Relaxed structures from a DFT study of Cr on Ga's site in InGaZnO4 (P2/m)

They can include metastable forms and reference structures, such as a clean host or a free molecule. Learned potentials proposed many of the starting structures, and made any amorphous part.

A periodic cell (CrGa23In24O96Zn24, charge +2, net moment 1 μB), relaxed in HSE06:
168
Lattice="-9.4983 3.2922 -8.6329 -2.0037 -9.8765 8.6329 -7.7547 6.5843 8.6329" pbc="T T T"
O -11.436 4.917 -5.463
O -8.608 3.295 -5.327
In -10.469 -0.033 -4.261
In -7.617 1.646 -4.312
In -10.472 3.321 -4.272
O -6.619 -0.005 -3.31
O -12.39 3.276 -3.335
O -9.537 -1.672 -3.181
O -9.554 1.647 -3.204
Zn -12.442 -0.007 -1.316
Zn -6.688 -0.01 -1.325
Zn -12.447 3.291 -1.323
Zn -6.685 3.291 -1.325
Zn -12.446 6.585 -1.332
Ga -9.554 -1.653 -1.227
Ga -9.551 1.641 -1.24
Ga -3.789 1.627 -1.232
Ga -9.55 4.947 -1.242
Ga -15.317 8.225 -1.242
O -10.463 -0.005 -1.079
O -10.463 3.294 -1.064
O -10.467 -3.299 -1.033
O -13.464 1.643 -0.96
O -7.708 -1.647 -0.92
O -4.669 -0.071 -0.934
O -7.704 1.639 -0.944
O -13.473 4.939 -0.935
O -9.557 -4.941 0.937
O -9.553 -1.636 0.924
O -9.548 1.636 0.906
O -3.806 1.664 0.933
O -15.307 4.933 0.926
O -9.54 4.933 0.924
O -15.287 8.224 0.939
O -12.545 -3.29 1.046
O -6.807 -3.29 1.045
O -12.541 0 1.025
O -6.802 0.004 1.038
O -12.55 3.284 1.033
O -6.788 3.288 1.027
O -12.548 6.579 1.044
O -1.115 -0.135 1.126
Ga -7.714 -4.946 1.246
O -3.597 -1.642 1.229
Ga -13.453 1.638 1.241
Ga -7.713 1.657 1.236
Ga -13.457 4.932 1.22
Zn -10.517 -6.598 1.337
Zn -4.876 -3.386 1.339
Zn -10.564 -3.283 1.329
Ga -13.452 -1.638 1.252
Ga -7.717 -1.64 1.251
Cr -1.977 -1.648 1.334
Zn -10.571 0.003 1.339
Zn -4.876 0.101 1.34
Zn -10.568 3.286 1.282
Zn -16.261 6.585 1.347
O -1.872 -1.648 3.13
O -7.696 -4.938 3.188
O -13.451 -1.641 3.194
O -7.707 -1.634 3.193
O -13.455 1.629 3.19
O -7.703 1.65 3.184
O -13.462 4.932 3.171
O -7.682 4.936 3.162
O -13.452 8.245 3.185
O -10.603 -3.283 3.313
O -4.842 -3.27 3.302
O -10.616 0.01 3.324
O -4.848 -0.016 3.304
O -16.344 3.279 3.332
O -10.605 3.277 3.273
O -4.848 3.29 3.311
O -16.354 6.574 3.318
O -10.602 6.601 3.273
In -12.51 3.276 4.249
In -9.611 4.939 4.2
In -12.508 6.596 4.242
In -6.75 -6.584 4.339
In -9.621 -4.927 4.311
In -3.876 -4.941 4.322
In -12.499 -3.279 4.31
In -6.764 -3.29 4.316
In -15.376 -1.648 4.324
In -9.634 -1.636 4.33
In -12.504 0.004 4.344
In -6.77 0.008 4.325
In -15.377 1.636 4.34
In -3.878 1.646 4.315
In -9.633 1.653 4.305
In -6.751 3.293 4.302
In -15.363 4.924 4.333
In -3.92 -1.646 4.381
O -8.655 -6.582 5.317
O -2.901 -6.593 5.323
O -14.397 -3.306 5.312
O -8.655 -3.284 5.32
O -2.891 -3.277 5.298
O -14.402 -0.006 5.337
O -8.667 0.026 5.334
O -14.367 3.285 5.339
O -8.669 3.321 5.297
O -11.548 -4.919 5.444
O -5.798 -4.929 5.433
O -5.824 -1.64 5.443
O -5.81 1.652 5.441
O -11.541 4.938 5.354
O -5.794 -8.272 5.466
O -11.558 -1.638 5.451
O -17.316 1.621 5.459
O -11.547 1.692 5.475
Zn -8.705 3.32 7.246
Ga -11.546 4.938 7.196
Zn -8.704 6.552 7.245
Zn -2.943 -6.597 7.316
Zn -8.691 -3.282 7.309
Zn -14.446 0.002 7.324
Zn -8.695 0.016 7.322
Zn -14.448 3.295 7.32
Ga -5.8 -4.94 7.387
Ga -11.553 -1.633 7.394
Ga -5.814 -1.648 7.403
Ga -17.32 1.639 7.4
Ga -5.822 1.644 7.39
Ga -11.546 1.669 7.409
O -6.699 -6.6 7.574
O -12.468 -3.283 7.598
O -6.713 -3.298 7.582
O -18.259 -0.011 7.645
O -12.456 0.025 7.592
O -6.722 0 7.587
O -6.758 3.293 7.634
O -3.957 -4.95 7.688
O -9.709 -4.934 7.703
O -15.479 -1.649 7.704
O -9.709 -1.63 7.707
O -15.474 1.65 7.716
O -12.425 3.365 7.71
O -3.938 -8.285 7.777
O -9.693 1.701 7.787
O -9.774 4.935 7.801
O -5.79 -4.934 9.553
O -11.54 -1.639 9.556
O -5.792 -1.648 9.553
O -11.558 1.631 9.582
O -8.785 -3.288 9.67
O -14.546 0 9.665
O -8.786 0.002 9.689
Ga -9.696 -4.935 9.841
O -8.865 3.425 9.767
Ga -3.978 -8.197 9.881
Zn -12.565 -3.29 9.91
Ga -9.699 -1.651 9.872
Ga -15.445 -1.648 9.864
Ga -9.726 1.613 9.891
Zn -6.826 -6.551 9.958
Zn -6.811 -3.291 9.96
Zn -12.579 -0.027 9.967
Zn -6.807 -0.012 9.976
O -9.702 -1.649 11.824
O -9.689 1.66 11.816
O -6.849 -3.298 11.951
O -12.613 0 11.955
In -8.751 -3.299 12.933
In -11.629 -1.649 12.934
In -8.75 -0.018 12.958
O -10.671 -3.321 13.93
O -7.824 -4.944 14.086

A periodic cell (CrGa23In24O96Zn24, charge +1, net moment 2 μB), relaxed in HSE06:
168
Lattice="-9.4983 3.2922 -8.6329 -2.0037 -9.8765 8.6329 -7.7547 6.5843 8.6329" pbc="T T T"
O -11.445 4.934 -5.452
O -8.605 3.294 -5.33
In -10.491 -0.009 -4.304
In -7.623 1.646 -4.315
In -10.493 3.299 -4.309
O -6.632 -0.003 -3.312
O -12.397 3.283 -3.328
O -9.548 -1.654 -3.19
O -9.552 1.646 -3.2
Zn -12.443 -0.002 -1.329
Zn -6.688 -0.006 -1.323
Zn -12.446 3.288 -1.332
Zn -6.688 3.29 -1.325
Zn -12.445 6.584 -1.325
Ga -9.553 -1.647 -1.24
Ga -9.55 1.642 -1.246
Ga -3.795 1.635 -1.236
Ga -9.552 4.94 -1.248
Ga -15.312 8.229 -1.242
O -10.464 -0.001 -1.059
O -10.463 3.291 -1.05
O -10.464 -3.293 -1.04
O -4.686 -0.042 -0.984
O -7.71 -1.646 -0.93
O -13.461 1.643 -0.937
O -7.705 1.64 -0.938
O -13.468 4.936 -0.931
O -9.548 -4.937 0.932
O -9.544 -1.641 0.927
O -9.54 1.638 0.919
O -3.8 1.652 0.929
O -15.302 4.935 0.928
O -9.541 4.935 0.929
O -15.293 8.228 0.934
O -12.543 -3.293 1.043
O -6.789 -3.287 1.041
O -12.54 -0.002 1.038
O -6.786 -0.002 1.038
O -12.546 3.288 1.042
O -6.788 3.288 1.034
O -12.547 6.582 1.042
O -3.684 -1.644 1.101
O -1.089 -0.066 1.091
Ga -7.702 -4.937 1.246
Ga -13.451 -1.642 1.249
Ga -7.706 -1.643 1.25
Ga -13.453 1.64 1.239
Ga -7.701 1.646 1.241
Ga -13.455 4.933 1.231
Zn -10.539 -6.588 1.327
Zn -10.561 -3.285 1.327
Zn -4.826 -3.32 1.33
Cr -1.95 -1.647 1.253
Zn -10.566 0.001 1.329
Zn -4.826 0.031 1.331
Zn -10.564 3.285 1.295
Zn -16.289 6.584 1.332
O -7.7 -4.937 3.189
O -13.452 -1.645 3.194
O -7.704 -1.64 3.193
O -1.929 -1.647 3.155
O -13.454 1.636 3.191
O -7.702 1.648 3.189
O -13.456 4.936 3.182
O -7.689 4.937 3.174
O -13.453 8.238 3.187
O -10.605 -3.288 3.312
O -4.856 -3.294 3.308
O -10.61 0.004 3.318
O -4.858 0.004 3.31
O -16.35 3.285 3.325
O -10.605 3.282 3.289
O -4.851 3.293 3.314
O -16.354 6.578 3.31
O -10.604 6.594 3.289
In -9.618 4.938 4.24
In -6.753 -6.584 4.328
In -9.626 -4.934 4.313
In -3.879 -4.941 4.324
In -12.502 -3.287 4.316
In -6.757 -3.291 4.32
In -15.377 -1.647 4.322
In -9.63 -1.642 4.323
In -3.886 -1.647 4.307
In -12.504 0.001 4.33
In -6.759 0.003 4.326
In -15.377 1.641 4.329
In -9.63 1.648 4.308
In -3.879 1.647 4.32
In -12.507 3.282 4.276
In -6.752 3.292 4.308
In -15.374 4.932 4.327
In -12.507 6.591 4.275
O -8.656 -6.584 5.317
O -2.903 -6.593 5.325
O -14.401 -3.298 5.32
O -8.655 -3.289 5.321
O -2.898 -3.284 5.305
O -14.402 -0.003 5.33
O -8.66 0.014 5.329
O -14.382 3.289 5.331
O -8.664 3.311 5.308
O -11.555 -4.935 5.439
O -5.804 -4.939 5.441
O -11.557 -1.643 5.447
O -5.805 -1.644 5.437
O -5.811 1.655 5.447
O -11.538 4.937 5.397
O -5.801 -8.255 5.456
O -17.312 1.632 5.453
O -11.551 1.671 5.46
Zn -2.944 -6.591 7.315
Zn -8.692 -3.287 7.31
Zn -14.446 0.001 7.318
Zn -8.694 0.007 7.317
Zn -14.444 3.296 7.316
Zn -8.699 3.302 7.269
Ga -11.547 4.938 7.276
Zn -8.698 6.572 7.27
Ga -5.803 -4.941 7.39
Ga -11.554 -1.639 7.391
Ga -5.806 -1.649 7.387
Ga -17.312 1.645 7.396
Ga -5.814 1.644 7.392
Ga -11.55 1.658 7.4
O -6.707 -6.595 7.582
O -12.466 -3.289 7.595
O -6.713 -3.295 7.584
O -18.241 -0.004 7.624
O -12.46 0.013 7.59
O -6.717 -0.003 7.587
O -6.74 3.293 7.62
O -3.95 -8.26 7.742
O -9.713 -4.938 7.703
O -3.96 -4.944 7.696
O -15.474 -1.647 7.704
O -9.711 -1.638 7.706
O -15.468 1.65 7.71
O -9.701 1.675 7.748
O -12.441 3.334 7.655
O -9.743 4.936 7.79
O -5.793 -4.939 9.557
O -11.543 -1.641 9.559
O -5.795 -1.649 9.56
O -11.554 1.64 9.57
O -8.79 -3.29 9.672
O -14.546 0.001 9.67
O -8.79 0.002 9.682
O -8.842 3.357 9.73
Ga -3.97 -8.212 9.883
Ga -9.699 -4.938 9.854
Zn -12.566 -3.291 9.927
Ga -15.451 -1.646 9.871
Ga -9.702 -1.649 9.875
Ga -9.719 1.626 9.888
Zn -6.82 -6.571 9.959
Zn -6.811 -3.293 9.958
Zn -12.573 -0.011 9.963
Zn -6.809 -0.01 9.968
O -9.704 -1.649 11.825
O -9.7 1.645 11.821
O -6.853 -3.295 11.949
O -12.612 -0.002 11.952
In -8.753 -3.295 12.94
In -11.632 -1.649 12.941
In -8.754 -0.008 12.957
O -10.667 -3.313 13.941
O -7.82 -4.941 14.084

A periodic cell (CrGa23In24O96Zn24, net moment 3 μB), relaxed in HSE06:
168
Lattice="-9.4983 3.2922 -8.6329 -2.0037 -9.8765 8.6329 -7.7547 6.5843 8.6329" pbc="T T T"
O -11.457 4.966 -5.433
O -8.597 3.296 -5.333
In -10.497 -0.002 -4.337
In -7.626 1.646 -4.323
In -10.498 3.296 -4.339
O -6.648 0.001 -3.31
O -12.394 3.286 -3.332
O -9.551 -1.642 -3.192
O -9.551 1.648 -3.204
Zn -12.44 0.014 -1.342
Zn -6.685 0.003 -1.321
Ga -9.55 1.648 -1.257
Zn -12.439 3.29 -1.34
Zn -6.696 3.294 -1.332
Ga -9.555 4.935 -1.252
Zn -12.448 6.583 -1.317
Ga -9.55 -1.639 -1.246
Ga -3.807 1.661 -1.249
Ga -15.314 8.228 -1.237
O -10.462 -3.284 -1.045
O -10.463 0.006 -1.048
O -4.701 0.004 -1.033
O -10.463 3.29 -1.05
O -7.707 -1.643 -0.931
O -7.71 1.648 -0.936
O -13.461 1.652 -0.935
O -13.459 4.93 -0.936
O -9.538 -4.923 0.926
O -9.537 -1.637 0.926
O -3.764 -1.643 0.925
O -9.539 1.648 0.929
O -3.795 1.671 0.926
O -15.286 4.922 0.932
O -9.546 4.935 0.933
O -15.316 8.228 0.933
O -12.542 -3.253 1.034
O -6.778 -3.289 1.036
O -12.539 0.013 1.047
O -6.781 0.004 1.039
O -1.051 0.099 1.039
O -12.537 3.292 1.049
O -6.794 3.292 1.044
O -12.549 6.581 1.044
Ga -7.695 -4.933 1.239
Ga -13.457 -1.62 1.247
Ga -7.693 -1.643 1.237
Cr -1.886 -1.647 1.179
Ga -7.699 1.645 1.246
Ga -13.452 1.652 1.248
Zn -10.567 -6.562 1.314
Zn -10.561 -3.279 1.32
Zn -4.788 -3.296 1.31
Zn -10.559 0.006 1.322
Zn -4.791 0.007 1.311
Zn -10.56 3.288 1.328
Ga -13.448 4.932 1.252
Zn -16.317 6.559 1.319
O -1.914 -1.646 3.148
O -7.699 -4.934 3.183
O -13.459 -1.637 3.194
O -7.697 -1.646 3.182
O -7.702 1.647 3.193
O -13.456 1.65 3.196
O -13.445 4.936 3.201
O -7.705 4.935 3.198
O -13.458 8.226 3.187
O -10.609 -3.289 3.307
O -4.846 -3.294 3.297
O -10.606 0.002 3.312
O -4.847 0.005 3.299
O -16.356 3.29 3.319
O -10.604 3.29 3.32
O -4.859 3.298 3.316
O -16.349 6.578 3.306
O -10.607 6.58 3.319
In -6.758 -6.583 4.307
In -9.629 -4.935 4.308
In -3.879 -4.94 4.314
In -12.507 -3.284 4.326
In -6.748 -3.289 4.306
In -15.384 -1.643 4.322
In -9.627 -1.647 4.308
In -3.863 -1.645 4.279
In -12.507 0.001 4.316
In -6.747 -0.003 4.307
In -15.38 1.646 4.323
In -9.629 1.642 4.325
In -3.878 1.651 4.318
In -12.501 3.292 4.327
In -6.756 3.29 4.323
In -15.378 4.936 4.323
In -9.627 4.935 4.32
In -12.504 6.583 4.323
O -8.656 -6.582 5.312
O -2.905 -6.584 5.323
O -14.41 -3.285 5.328
O -8.65 -3.293 5.311
O -2.895 -3.282 5.3
O -14.408 0 5.326
O -8.646 -0.009 5.313
O -14.4 3.293 5.329
O -8.656 3.29 5.334
O -5.819 -8.229 5.438
O -11.556 -4.939 5.435
O -5.806 -4.935 5.431
O -11.556 -1.645 5.44
O -5.793 -1.647 5.427
O -11.564 1.642 5.442
O -5.804 1.642 5.44
O -17.308 1.644 5.45
O -11.538 4.937 5.467
Zn -2.947 -6.562 7.311
Zn -8.697 -3.3 7.299
Zn -14.453 -0.006 7.313
Zn -8.695 -0.025 7.302
Zn -14.438 3.294 7.318
Zn -8.694 3.252 7.322
Zn -8.696 6.62 7.323
Ga -5.808 -4.93 7.379
Ga -11.559 -1.655 7.387
Ga -5.801 -1.647 7.374
Ga -11.559 1.63 7.388
Ga -5.801 1.636 7.387
Ga -17.305 1.653 7.396
Ga -11.542 4.939 7.409
O -6.723 -6.571 7.58
O -12.471 -3.299 7.585
O -6.718 -3.286 7.579
O -18.218 0.005 7.6
O -12.474 -0.013 7.59
O -6.715 -0.007 7.584
O -12.453 3.288 7.602
O -6.714 3.281 7.597
O -3.975 -8.201 7.676
O -9.72 -4.941 7.699
O -3.968 -4.914 7.691
O -9.72 -1.663 7.699
O -15.476 -1.649 7.714
O -15.461 1.648 7.705
O -9.722 1.611 7.678
O -9.68 4.935 7.767
O -5.797 -4.93 9.56
O -11.55 -1.658 9.565
O -5.793 -1.651 9.564
O -11.547 1.622 9.561
O -8.795 -3.306 9.681
O -14.554 -0.004 9.677
O -8.792 -0.04 9.678
O -8.802 3.192 9.673
Ga -3.964 -8.173 9.89
Ga -9.71 -4.945 9.881
Ga -9.711 -1.671 9.886
Ga -15.471 -1.649 9.875
Ga -9.712 1.588 9.892
Zn -6.823 -6.569 9.96
Zn -12.572 -3.299 9.962
Zn -6.817 -3.289 9.961
Zn -12.575 -0.015 9.957
Zn -6.814 -0.012 9.961
O -9.712 -1.658 11.834
O -9.71 1.622 11.835
O -12.61 -0.006 11.946
O -6.863 -3.291 11.952
In -8.761 -3.295 12.959
In -11.637 -1.648 12.962
In -8.757 -0.006 12.961
O -10.663 -3.298 13.969
O -7.816 -4.94 14.084

A periodic cell (CrGa23In24O96Zn24, charge +2, net moment 1 μB), relaxed in DD-r2SCAN (24.7% exact exchange):
168
Lattice="-9.4467 3.2725 -8.5453 -1.9887 -9.8174 8.5453 -7.7065 6.545 8.5453" pbc="T T T"
O -11.371 4.887 -5.401
O -8.563 3.275 -5.27
In -7.576 1.636 -4.262
In -10.412 -0.032 -4.208
In -10.414 3.301 -4.219
O -6.581 -0.005 -3.268
O -12.32 3.258 -3.289
O -9.5 1.637 -3.16
O -9.483 -1.663 -3.139
Zn -12.37 -0.007 -1.288
Zn -6.647 -0.009 -1.298
Zn -12.376 3.272 -1.294
Zn -6.645 3.272 -1.298
Zn -12.373 6.546 -1.304
Ga -9.501 -1.644 -1.202
Ga -9.497 1.631 -1.215
Ga -3.77 1.617 -1.208
Ga -9.496 4.918 -1.218
Ga -15.232 8.177 -1.217
O -10.402 -0.005 -1.058
O -10.408 -3.279 -1.013
O -10.402 3.276 -1.043
O -7.665 -1.637 -0.907
O -4.641 -0.072 -0.914
O -13.389 1.633 -0.944
O -7.66 1.629 -0.929
O -13.399 4.91 -0.921
O -9.5 -4.912 0.934
O -9.496 -1.627 0.921
O -9.491 1.627 0.903
O -3.781 1.652 0.932
O -15.219 4.904 0.923
O -9.483 4.904 0.923
O -15.2 8.175 0.936
O -12.472 -3.271 1.039
O -6.768 -3.27 1.038
O -12.468 0 1.016
O -6.762 0.003 1.03
O -12.479 3.265 1.024
O -6.747 3.268 1.018
O -12.478 6.541 1.036
O -1.108 -0.131 1.117
Ga -7.667 -4.916 1.234
Ga -13.372 -1.629 1.239
Ga -7.671 -1.63 1.239
O -3.586 -1.632 1.221
Ga -13.374 1.628 1.226
Ga -7.666 1.646 1.223
Ga -13.38 4.903 1.206
Zn -10.463 -6.557 1.321
Zn -4.847 -3.36 1.324
Zn -10.504 -3.264 1.313
Cr -1.97 -1.638 1.316
Zn -10.512 0.003 1.321
Zn -4.847 0.094 1.324
Zn -10.509 3.267 1.263
Zn -16.176 6.545 1.33
O -1.864 -1.638 3.108
O -13.385 4.904 3.14
O -7.633 4.906 3.131
O -7.649 -4.909 3.16
O -13.372 -1.631 3.165
O -7.66 -1.624 3.164
O -13.377 1.618 3.159
O -7.657 1.641 3.154
O -10.543 3.256 3.238
O -10.54 6.564 3.238
O -13.375 8.198 3.155
O -10.541 -3.263 3.281
O -4.813 -3.249 3.272
O -10.554 0.01 3.292
O -4.818 -0.017 3.274
O -16.248 3.26 3.301
O -4.819 3.27 3.281
O -16.26 6.535 3.287
In -12.436 3.256 4.207
In -9.555 4.91 4.154
In -12.435 6.557 4.201
In -6.71 -6.545 4.302
In -9.564 -4.898 4.274
In -3.852 -4.911 4.286
In -12.425 -3.259 4.272
In -6.723 -3.27 4.279
In -15.286 -1.638 4.287
In -9.576 -1.626 4.292
In -3.893 -1.636 4.344
In -12.431 0.005 4.306
In -6.728 0.008 4.288
In -15.287 1.627 4.303
In -9.576 1.644 4.265
In -3.854 1.637 4.279
In -6.71 3.274 4.264
In -15.274 4.895 4.295
O -2.883 -6.555 5.279
O -8.604 -6.542 5.273
O -14.312 -3.285 5.269
O -8.604 -3.264 5.276
O -2.873 -3.258 5.257
O -14.317 -0.005 5.292
O -8.615 0.027 5.289
O -14.28 3.266 5.294
O -8.619 3.304 5.25
O -11.471 4.908 5.303
O -5.76 -8.224 5.419
O -11.48 -4.888 5.398
O -5.763 -4.9 5.388
O -11.49 -1.628 5.404
O -5.79 -1.63 5.397
O -17.216 1.611 5.412
O -5.777 1.643 5.396
O -11.48 1.684 5.427
Ga -11.48 4.908 7.131
Zn -8.637 -3.261 7.249
Zn -8.652 3.3 7.184
Zn -8.651 6.512 7.183
Zn -2.922 -6.559 7.256
Ga -5.766 -4.91 7.324
Ga -11.485 -1.622 7.331
Ga -5.781 -1.638 7.339
Zn -14.359 0.002 7.263
Zn -8.641 0.018 7.261
Ga -17.22 1.629 7.337
Ga -5.789 1.635 7.328
Ga -11.478 1.66 7.344
Zn -14.359 3.275 7.259
O -6.656 -6.562 7.506
O -12.394 -3.263 7.531
O -6.672 -3.278 7.515
O -12.381 0.027 7.524
O -6.681 0.001 7.52
O -9.651 -4.904 7.63
O -3.933 -4.922 7.617
O -15.389 -1.638 7.63
O -9.652 -1.619 7.633
O -18.153 -0.011 7.577
O -15.384 1.641 7.641
O -12.349 3.347 7.642
O -6.719 3.274 7.566
O -3.914 -8.237 7.702
O -9.636 1.693 7.712
O -9.718 4.906 7.734
O -5.752 -4.905 9.462
O -11.468 -1.627 9.466
O -5.755 -1.638 9.462
O -11.486 1.624 9.493
O -8.731 -3.267 9.573
O -14.459 0.001 9.569
O -8.732 0.004 9.593
Ga -9.633 -4.905 9.74
O -8.81 3.402 9.67
Ga -3.949 -8.149 9.784
Zn -12.492 -3.269 9.805
Ga -15.353 -1.637 9.765
Ga -9.637 -1.64 9.772
Ga -9.664 1.604 9.793
Zn -6.783 -6.514 9.855
Zn -6.769 -3.272 9.857
Zn -12.505 -0.024 9.864
Zn -6.766 -0.012 9.872
O -9.641 -1.638 11.706
O -9.628 1.651 11.702
O -6.805 -3.278 11.832
O -12.537 0.001 11.837
In -8.696 -3.279 12.807
In -11.558 -1.639 12.807
In -8.695 -0.018 12.833
O -10.606 -3.303 13.795
O -7.776 -4.914 13.953

A periodic cell (CrGa23In24O96Zn24, charge +1, net moment 2 μB), relaxed in DD-r2SCAN (24.7% exact exchange):
168
Lattice="-9.4467 3.2725 -8.5453 -1.9887 -9.8174 8.5453 -7.7065 6.545 8.5453" pbc="T T T"
O -11.381 4.904 -5.394
O -8.559 3.275 -5.274
In -10.434 -0.009 -4.253
In -7.582 1.636 -4.266
In -10.435 3.28 -4.257
O -6.595 -0.002 -3.271
O -12.328 3.265 -3.283
O -9.499 1.637 -3.158
O -9.495 -1.644 -3.15
Zn -12.371 -0.002 -1.301
Zn -6.647 -0.006 -1.298
Zn -12.374 3.27 -1.305
Zn -6.649 3.271 -1.299
Zn -12.373 6.546 -1.3
Ga -9.501 -1.637 -1.217
Ga -9.497 1.632 -1.222
Ga -3.776 1.625 -1.214
Ga -9.5 4.911 -1.225
Ga -15.227 8.18 -1.22
O -10.405 -3.273 -1.022
O -10.404 -0.001 -1.039
O -4.659 -0.042 -0.968
O -10.403 3.272 -1.031
O -7.667 -1.636 -0.918
O -13.387 1.634 -0.924
O -7.663 1.631 -0.925
O -13.393 4.908 -0.919
O -9.491 -4.907 0.927
O -9.488 -1.631 0.922
O -9.484 1.629 0.914
O -3.776 1.641 0.925
O -15.214 4.906 0.923
O -9.485 4.907 0.925
O -15.205 8.18 0.929
O -12.471 -3.273 1.033
O -6.751 -3.267 1.031
O -12.469 -0.001 1.027
O -6.747 -0.002 1.028
O -12.475 3.269 1.031
O -6.749 3.269 1.024
O -12.476 6.544 1.032
O -3.667 -1.634 1.091
O -1.08 -0.061 1.079
Ga -7.656 -4.907 1.232
Ga -13.372 -1.632 1.233
Ga -7.66 -1.633 1.234
Cr -1.938 -1.636 1.238
Ga -13.374 1.631 1.223
Ga -7.655 1.637 1.225
Ga -13.376 4.905 1.216
Zn -10.481 -6.547 1.31
Zn -10.502 -3.265 1.309
Zn -4.8 -3.298 1.313
Zn -10.507 0.001 1.31
Zn -4.799 0.029 1.314
Zn -10.505 3.267 1.276
Zn -16.199 6.545 1.315
O -1.917 -1.637 3.132
O -13.379 4.907 3.149
O -7.642 4.908 3.141
O -7.654 -4.907 3.158
O -13.373 -1.634 3.162
O -7.658 -1.63 3.162
O -13.375 1.627 3.158
O -7.656 1.638 3.156
O -13.375 8.191 3.155
O -10.543 -3.268 3.279
O -4.827 -3.273 3.275
O -10.549 0.004 3.284
O -4.829 0.004 3.278
O -16.255 3.267 3.291
O -10.544 3.262 3.253
O -4.822 3.273 3.28
O -16.26 6.54 3.278
O -10.543 6.556 3.253
In -12.434 3.263 4.234
In -9.562 4.909 4.196
In -12.433 6.552 4.234
In -6.713 -6.544 4.289
In -9.57 -4.904 4.273
In -3.856 -4.911 4.284
In -12.429 -3.267 4.275
In -6.717 -3.271 4.28
In -15.288 -1.636 4.282
In -9.574 -1.631 4.282
In -3.862 -1.636 4.271
In -12.431 0.002 4.289
In -6.719 0.003 4.286
In -15.288 1.632 4.289
In -9.574 1.639 4.266
In -3.856 1.638 4.282
In -6.712 3.273 4.267
In -15.284 4.903 4.288
O -2.886 -6.554 5.278
O -8.605 -6.544 5.272
O -14.317 -3.277 5.274
O -8.604 -3.269 5.274
O -2.881 -3.265 5.261
O -14.318 -0.002 5.283
O -8.609 0.015 5.281
O -14.297 3.27 5.283
O -8.613 3.293 5.258
O -11.47 4.908 5.346
O -5.767 -8.206 5.406
O -11.487 -4.904 5.392
O -5.77 -4.909 5.393
O -11.489 -1.632 5.398
O -5.771 -1.633 5.39
O -17.212 1.623 5.403
O -5.778 1.646 5.398
O -11.484 1.662 5.41
Zn -8.638 -3.266 7.247
Zn -8.645 3.282 7.205
Ga -11.481 4.909 7.21
Zn -8.644 6.533 7.205
Zn -2.923 -6.551 7.252
Ga -5.769 -4.911 7.325
Ga -11.487 -1.628 7.326
Ga -5.773 -1.638 7.322
Zn -14.359 0.002 7.255
Zn -8.641 0.009 7.254
Ga -17.212 1.636 7.33
Ga -11.483 1.649 7.333
Ga -5.781 1.635 7.327
Zn -14.356 3.276 7.254
O -6.666 -6.556 7.513
O -12.392 -3.268 7.525
O -6.672 -3.275 7.515
O -12.386 0.015 7.52
O -6.677 -0.002 7.517
O -6.7 3.275 7.549
O -9.656 -4.907 7.627
O -3.936 -4.915 7.622
O -15.384 -1.636 7.629
O -9.655 -1.627 7.63
O -18.134 -0.003 7.553
O -15.378 1.641 7.634
O -12.366 3.315 7.583
O -3.926 -8.211 7.665
O -9.645 1.666 7.67
O -9.686 4.907 7.711
O -5.755 -4.909 9.465
O -11.472 -1.629 9.467
O -5.758 -1.638 9.467
O -11.482 1.632 9.478
O -8.736 -3.27 9.573
O -14.46 0.002 9.571
O -8.736 0.003 9.584
O -8.785 3.333 9.63
Ga -3.941 -8.162 9.782
Ga -9.638 -4.908 9.752
Zn -12.492 -3.269 9.821
Ga -15.359 -1.634 9.768
Ga -9.641 -1.638 9.772
Ga -9.658 1.617 9.786
Zn -6.779 -6.533 9.853
Zn -6.771 -3.273 9.852
Zn -12.499 -0.009 9.858
Zn -6.769 -0.009 9.862
O -9.643 -1.638 11.705
O -9.64 1.637 11.703
O -6.809 -3.275 11.828
O -12.536 -0.001 11.83
In -8.699 -3.275 12.812
In -11.561 -1.638 12.812
In -8.7 -0.007 12.829
O -10.601 -3.293 13.804
O -7.771 -4.91 13.947
